Relaxed structures from a DFT study of CH3N(C)CH2CNCH3 adsorbed on Ni(111)

They can include metastable forms and reference structures, such as a clean host or a free molecule. Learned potentials proposed many of the starting structures, and made any amorphous part.

A slab (C5H8N2Ni64, net moment 37.2 μB), relaxed in rev-vdW-DF2 with the first 32 atoms held:
79
Lattice="9.8909 0 0 -4.9455 8.5658 0 0 0 22.5" pbc="T T F"
Ni 0 0 6
Ni 2.473 0 6
Ni 4.946 0 6
Ni 7.418 0 6
Ni -1.236 2.141 6
Ni 1.236 2.141 6
Ni 3.709 2.141 6
Ni 6.182 2.141 6
Ni -2.473 4.283 6
Ni 0 4.283 6
Ni 2.473 4.283 6
Ni 4.946 4.283 6
Ni -3.709 6.424 6
Ni -1.236 6.424 6
Ni 1.236 6.424 6
Ni 3.709 6.424 6
Ni 0 1.428 8.019
Ni 2.473 1.428 8.019
Ni 4.946 1.428 8.019
Ni 7.418 1.428 8.019
Ni -1.236 3.569 8.019
Ni 1.236 3.569 8.019
Ni 3.709 3.569 8.019
Ni 6.182 3.569 8.019
Ni -2.473 5.71 8.019
Ni 0 5.71 8.019
Ni 2.473 5.71 8.019
Ni 4.946 5.71 8.019
Ni -3.709 7.852 8.019
Ni -1.236 7.852 8.019
Ni 1.236 7.852 8.019
Ni 3.709 7.852 8.019
Ni 1.242 0.704 10.03
Ni 3.718 0.718 10.027
Ni 6.195 0.709 10.046
Ni 8.659 0.702 10.036
Ni 7.434 2.84 10.044
Ni 2.474 2.851 10.026
Ni 4.952 2.87 10.046
Ni -1.231 4.988 10.031
Ni 1.243 4.991 10.029
Ni 3.715 4.993 10.025
Ni 6.187 4.982 10.036
Ni -2.468 7.133 10.025
Ni 0.003 7.138 10.024
Ni 4.958 7.129 10.002
Ni 2.467 7.156 10.039
Ni -0.014 2.832 10.068
Ni 1.275 2.128 12.027
Ni 3.716 2.143 12.032
Ni 6.145 2.162 12.003
Ni -2.429 4.258 12.027
Ni 0.012 4.268 12.037
Ni 2.455 4.263 12.026
Ni -1.217 6.41 12.03
Ni 1.221 6.403 12.015
Ni 3.698 6.423 12.018
Ni -4.859 8.536 12.049
Ni -2.436 8.552 12.023
Ni -0.01 8.554 12.025
Ni -3.649 6.393 12.068
Ni 2.447 8.536 12.146
Ni -1.212 2.118 12.161
Ni 4.958 4.281 12.189
C 4.896 5.788 13.258
C 3.948 8.398 13.565
N 8.193 0.988 13.668
N 4.864 6.274 14.511
H 6.897 2.284 14.675
C 4.141 7.516 14.787
C 7.549 1.432 14.907
H 6.021 4.714 15.243
H 3.15 7.269 15.22
H 6.939 0.626 15.348
H 8.318 1.753 15.631
C 5.469 5.576 15.634
H 4.708 8.079 15.555
H 6.166 6.245 16.166
H 4.698 5.225 16.341

A slab (C5H8N2Ni64, net moment 37.8 μB), relaxed in rev-vdW-DF2 with the first 32 atoms held:
79
Lattice="9.8909 0 0 -4.9455 8.5658 0 0 0 22.5" pbc="T T F"
Ni 0 0 6
Ni 2.473 0 6
Ni 4.946 0 6
Ni 7.418 0 6
Ni -1.236 2.141 6
Ni 1.236 2.141 6
Ni 3.709 2.141 6
Ni 6.182 2.141 6
Ni -2.473 4.283 6
Ni 0 4.283 6
Ni 2.473 4.283 6
Ni 4.946 4.283 6
Ni -3.709 6.424 6
Ni -1.236 6.424 6
Ni 1.236 6.424 6
Ni 3.709 6.424 6
Ni 0 1.428 8.019
Ni 2.473 1.428 8.019
Ni 4.946 1.428 8.019
Ni 7.418 1.428 8.019
Ni -1.236 3.569 8.019
Ni 1.236 3.569 8.019
Ni 3.709 3.569 8.019
Ni 6.182 3.569 8.019
Ni -2.473 5.71 8.019
Ni 0 5.71 8.019
Ni 2.473 5.71 8.019
Ni 4.946 5.71 8.019
Ni -3.709 7.852 8.019
Ni -1.236 7.852 8.019
Ni 1.236 7.852 8.019
Ni 3.709 7.852 8.019
Ni 1.241 0.718 10.021
Ni 3.71 0.712 10.02
Ni 6.188 0.71 10.026
Ni 8.662 0.711 10.028
Ni 2.48 2.857 10.024
Ni 4.953 2.854 10.026
Ni 7.428 2.852 10.028
Ni -1.222 4.983 10.046
Ni 1.237 4.998 10.043
Ni 3.715 4.989 10.038
Ni 6.18 4.987 10.042
Ni -2.469 7.129 10.021
Ni 0.007 7.135 10.026
Ni 4.946 7.131 10.023
Ni 0.01 2.881 10.067
Ni 2.46 7.12 10.059
Ni 4.949 0.02 12.012
Ni 7.439 0.009 12.03
Ni 1.232 2.083 12.014
Ni 6.229 2.119 12.033
Ni 8.661 2.12 12.035
Ni 7.416 4.267 12.025
Ni -1.276 6.444 11.993
Ni 6.185 6.415 12.025
Ni 3.749 6.461 12.02
Ni -4.93 8.558 12.029
Ni -2.467 8.561 12.015
Ni 3.753 2.098 12.065
Ni 2.497 4.303 12.1
Ni 4.99 4.261 12.143
Ni 1.23 6.492 12.107
Ni -0.011 4.241 12.193
C 3.711 3.511 13.265
C 1.455 4.568 13.627
N 0.525 5.532 13.642
N 3.374 3.479 14.574
H -0.967 6.656 14.59
C 2.041 3.974 14.895
C -0.147 5.98 14.865
H 5.087 2.457 15.158
H 1.404 3.143 15.264
H -0.558 5.121 15.42
C 4.081 2.66 15.544
H 0.569 6.53 15.5
H 3.558 1.699 15.701
H 2.104 4.732 15.7
H 4.154 3.193 16.505

A slab (C5H8N2Ni64, net moment 37.1 μB), relaxed in rev-vdW-DF2 with the first 32 atoms held:
79
Lattice="9.8909 0 0 -4.9455 8.5658 0 0 0 22.5" pbc="T T F"
Ni 0 0 6
Ni 2.473 0 6
Ni 4.946 0 6
Ni 7.418 0 6
Ni -1.236 2.141 6
Ni 1.236 2.141 6
Ni 3.709 2.141 6
Ni 6.182 2.141 6
Ni -2.473 4.283 6
Ni 0 4.283 6
Ni 2.473 4.283 6
Ni 4.946 4.283 6
Ni -3.709 6.424 6
Ni -1.236 6.424 6
Ni 1.236 6.424 6
Ni 3.709 6.424 6
Ni 0 1.428 8.019
Ni 2.473 1.428 8.019
Ni 4.946 1.428 8.019
Ni 7.418 1.428 8.019
Ni -1.236 3.569 8.019
Ni 1.236 3.569 8.019
Ni 3.709 3.569 8.019
Ni 6.182 3.569 8.019
Ni -2.473 5.71 8.019
Ni 0 5.71 8.019
Ni 2.473 5.71 8.019
Ni 4.946 5.71 8.019
Ni -3.709 7.852 8.019
Ni -1.236 7.852 8.019
Ni 1.236 7.852 8.019
Ni 3.709 7.852 8.019
Ni 1.242 0.71 10.025
Ni 3.714 0.7 10.036
Ni 6.188 0.705 10.031
Ni 8.661 0.708 10.028
Ni 2.485 2.846 10.002
Ni -0.006 2.874 10.039
Ni 4.95 2.85 10.025
Ni 7.421 2.855 10.024
Ni -1.223 4.992 10.046
Ni 1.241 4.984 10.036
Ni 3.715 4.987 10.03
Ni 6.191 5.001 10.027
Ni 0.016 7.123 10.044
Ni 4.947 7.134 10.026
Ni -2.466 7.153 10.046
Ni 2.459 7.115 10.068
Ni 1.226 2.14 12.018
Ni 6.201 2.127 12.03
Ni 8.639 2.12 12.015
Ni 2.559 4.253 12.049
Ni 4.982 4.27 12.023
Ni 7.408 4.271 12.025
Ni -3.702 6.425 12.032
Ni -1.273 6.445 12.003
Ni 3.748 6.411 12.027
Ni 0.043 8.541 12.027
Ni 4.928 8.546 12.026
Ni 2.485 8.551 12.037
Ni 3.769 2.11 12.068
Ni -0.025 4.253 12.146
Ni 1.26 6.401 12.16
Ni -2.46 8.564 12.189
C 2.423 1.505 13.258
C 1.475 4.115 13.565
N 0.775 5.271 13.668
N 2.388 1.99 14.511
H -0.518 6.57 14.676
C 1.666 3.232 14.787
C 0.132 5.716 14.907
H 3.532 0.423 15.248
H 0.674 2.986 15.219
H -0.48 4.911 15.348
C 2.977 1.284 15.638
H 2.232 3.795 15.556
H 0.901 6.034 15.631
H 3.666 1.948 16.184
H 2.195 0.928 16.331

A slab (C5H8N2Ni64, net moment 37.7 μB), relaxed in rev-vdW-DF2 with the first 32 atoms held:
79
Lattice="9.8909 0 0 -4.9455 8.5658 0 0 0 22.5" pbc="T T F"
Ni 0 0 6
Ni 2.473 0 6
Ni 4.946 0 6
Ni 7.418 0 6
Ni -1.236 2.141 6
Ni 1.236 2.141 6
Ni 3.709 2.141 6
Ni 6.182 2.141 6
Ni -2.473 4.283 6
Ni 0 4.283 6
Ni 2.473 4.283 6
Ni 4.946 4.283 6
Ni -3.709 6.424 6
Ni -1.236 6.424 6
Ni 1.236 6.424 6
Ni 3.709 6.424 6
Ni 0 1.428 8.019
Ni 2.473 1.428 8.019
Ni 4.946 1.428 8.019
Ni 7.418 1.428 8.019
Ni -1.236 3.569 8.019
Ni 1.236 3.569 8.019
Ni 3.709 3.569 8.019
Ni 6.182 3.569 8.019
Ni -2.473 5.71 8.019
Ni 0 5.71 8.019
Ni 2.473 5.71 8.019
Ni 4.946 5.71 8.019
Ni -3.709 7.852 8.019
Ni -1.236 7.852 8.019
Ni 1.236 7.852 8.019
Ni 3.709 7.852 8.019
Ni 1.239 0.699 10.029
Ni 3.717 0.709 10.023
Ni 6.187 0.707 10.027
Ni 8.654 0.707 10.013
Ni 0.007 2.847 10.02
Ni 2.483 2.855 10.029
Ni 4.956 2.855 10.025
Ni -1.235 5.001 10.044
Ni 1.251 4.999 10.022
Ni 3.726 5.011 10.043
Ni 6.198 4.989 10.041
Ni -2.461 7.127 10.047
Ni 2.481 7.136 10.03
Ni 4.958 7.128 10.016
Ni 7.425 2.866 10.051
Ni -0.015 7.121 10.078
Ni 2.515 0.042 12.009
Ni 4.965 0.009 12.036
Ni 7.404 0.01 12.024
Ni -1.212 2.112 12.016
Ni 1.262 2.139 12.023
Ni 3.725 2.138 12.032
Ni 6.191 2.126 12.028
Ni 4.941 4.234 12.016
Ni 0.07 4.254 11.991
Ni 2.497 4.276 12.03
Ni 1.271 6.421 12.031
Ni -0.003 0.039 12.053
Ni -2.418 4.201 12.119
Ni -3.697 6.402 12.097
Ni 3.696 6.425 12.122
Ni -1.178 6.44 12.213
C 4.957 7.186 13.246
C -2.692 6.127 13.643
N -1.755 5.177 13.667
H -0.261 4.061 14.621
N 5.27 7.211 14.562
C -1.085 4.735 14.892
C -3.288 6.729 14.901
H 3.528 8.196 15.123
H -2.658 7.567 15.266
H -0.678 5.598 15.445
H -1.8 4.185 15.527
C 4.526 7.997 15.531
H 0.086 0.394 15.726
H -3.353 5.978 15.713
H 4.433 7.44 16.477

A slab (C5H8N2Ni64, net moment 37.5 μB), relaxed in rev-vdW-DF2 with the first 32 atoms held:
79
Lattice="9.8909 0 0 -4.9455 8.5658 0 0 0 22.5" pbc="T T F"
Ni 0 0 6
Ni 2.473 0 6
Ni 4.946 0 6
Ni 7.418 0 6
Ni -1.236 2.141 6
Ni 1.236 2.141 6
Ni 3.709 2.141 6
Ni 6.182 2.141 6
Ni -2.473 4.283 6
Ni 0 4.283 6
Ni 2.473 4.283 6
Ni 4.946 4.283 6
Ni -3.709 6.424 6
Ni -1.236 6.424 6
Ni 1.236 6.424 6
Ni 3.709 6.424 6
Ni 0 1.428 8.019
Ni 2.473 1.428 8.019
Ni 4.946 1.428 8.019
Ni 7.418 1.428 8.019
Ni -1.236 3.569 8.019
Ni 1.236 3.569 8.019
Ni 3.709 3.569 8.019
Ni 6.182 3.569 8.019
Ni -2.473 5.71 8.019
Ni 0 5.71 8.019
Ni 2.473 5.71 8.019
Ni 4.946 5.71 8.019
Ni -3.709 7.852 8.019
Ni -1.236 7.852 8.019
Ni 1.236 7.852 8.019
Ni 3.709 7.852 8.019
Ni 1.244 0.721 10.015
Ni 3.695 0.711 10.043
Ni 6.183 0.713 10.029
Ni 8.67 0.715 10.03
Ni 0.008 2.861 10.046
Ni 2.478 2.863 10.043
Ni 4.946 2.855 10.026
Ni 7.422 2.856 10.022
Ni 1.237 4.984 10.044
Ni 6.191 4.997 10.027
Ni -2.469 7.138 10.03
Ni -0.003 7.138 10.021
Ni 2.482 7.137 10.02
Ni 4.957 7.133 10.014
Ni -1.21 4.982 10.077
Ni 3.703 4.985 10.052
Ni 4.947 0.006 12.029
Ni 7.417 0.006 12.024
Ni 3.765 2.147 12.017
Ni 6.185 2.14 12.032
Ni 8.603 2.144 12.008
Ni 4.963 4.284 12.03
Ni 7.405 4.282 12.035
Ni -1.244 6.44 12.029
Ni 3.731 6.444 12.016
Ni 6.188 6.394 12.025
Ni 1.233 6.481 11.991
Ni 1.26 2.147 12.098
Ni 2.526 4.352 12.125
Ni -2.458 8.538 12.123
Ni 4.922 8.53 12.056
Ni -0.04 4.309 12.214
C 1.2 0.685 13.249
C 0.981 3.156 13.639
N 1.34 4.442 13.663
N 1.015 0.945 14.563
H 1.556 6.293 14.62
C 0.753 2.339 14.898
C 1.384 5.243 14.89
H -3.914 7.51 15.122
H -0.292 2.458 15.254
H 0.433 5.162 15.441
H 2.217 4.898 15.526
C -4.24 8.474 15.532
H 1.428 2.665 15.713
H 4.563 8.43 15.725
H 1.233 0.104 16.478
